Relaxed structures: CdGaAsSe

In CdGaAsSe, every As atom was replaced by Sb or Bi. Each began in the structure of CdGaAsSe, and the atoms and the lattice relaxed within its symmetry.

CdGaAsSe (R3m), relaxed in LDA (CP2K):
{"group": "R3m", "cell": {"a": 4.077, "c": 20.559}, "sites": [["As", "3a", 0, 0, 0.1292], ["Cd", "3a", 0, 0, 0.0042], ["Ga", "3a", 0, 0, 0.4982], ["Se", "3a", 0, 0, 0.6168]]}

CdGaBiSe (R3m), relaxed in HSE06 (our DFT code):
{"group": "R3m", "cell": {"a": 4.422, "c": 21.626}, "sites": [["Bi", "3a", 0, 0, 0.8713], ["Cd", "3a", 0, 0, 0.0044], ["Ga", "3a", 0, 0, 0.4952], ["Se", "3a", 0, 0, 0.3806]]}

CdGaBiSe (R3m), relaxed in LDA (CP2K):
{"group": "R3m", "cell": {"a": 4.346, "c": 21.266}, "sites": [["Bi", "3a", 0, 0, 0.8716], ["Cd", "3a", 0, 0, 0.0042], ["Ga", "3a", 0, 0, 0.4955], ["Se", "3a", 0, 0, 0.3802]]}

CdGaSbSe (R3m), held on the lattice of CdGaAsSe, relaxed in r2SCAN (our DFT code):
{"group": "R3m", "cell": {"a": 4.116, "c": 20.855}, "sites": [["Cd", "3a", 0, 0, 0.0004], ["Ga", "3a", 0, 0, 0.4968], ["Sb", "3a", 0, 0, 0.8719], ["Se", "3a", 0, 0, 0.3824]]}

CdGaSbSe (R3m), held on the lattice of CdGaAsSe, relaxed in PBEsol (our DFT code):
{"group": "R3m", "cell": {"a": 4.104, "c": 20.699}, "sites": [["Cd", "3a", 0, 0, 0.0009], ["Ga", "3a", 0, 0, 0.4968], ["Sb", "3a", 0, 0, 0.8722], ["Se", "3a", 0, 0, 0.3817]]}

CdGaSbSe (R3m), held on the lattice of CdGaAsSe, relaxed in HSE06 (our DFT code):
{"group": "R3m", "cell": {"a": 4.13, "c": 20.86}, "sites": [["Cd", "3a", 0, 0, 0.0008], ["Ga", "3a", 0, 0, 0.4968], ["Sb", "3a", 0, 0, 0.8718], ["Se", "3a", 0, 0, 0.3821]]}
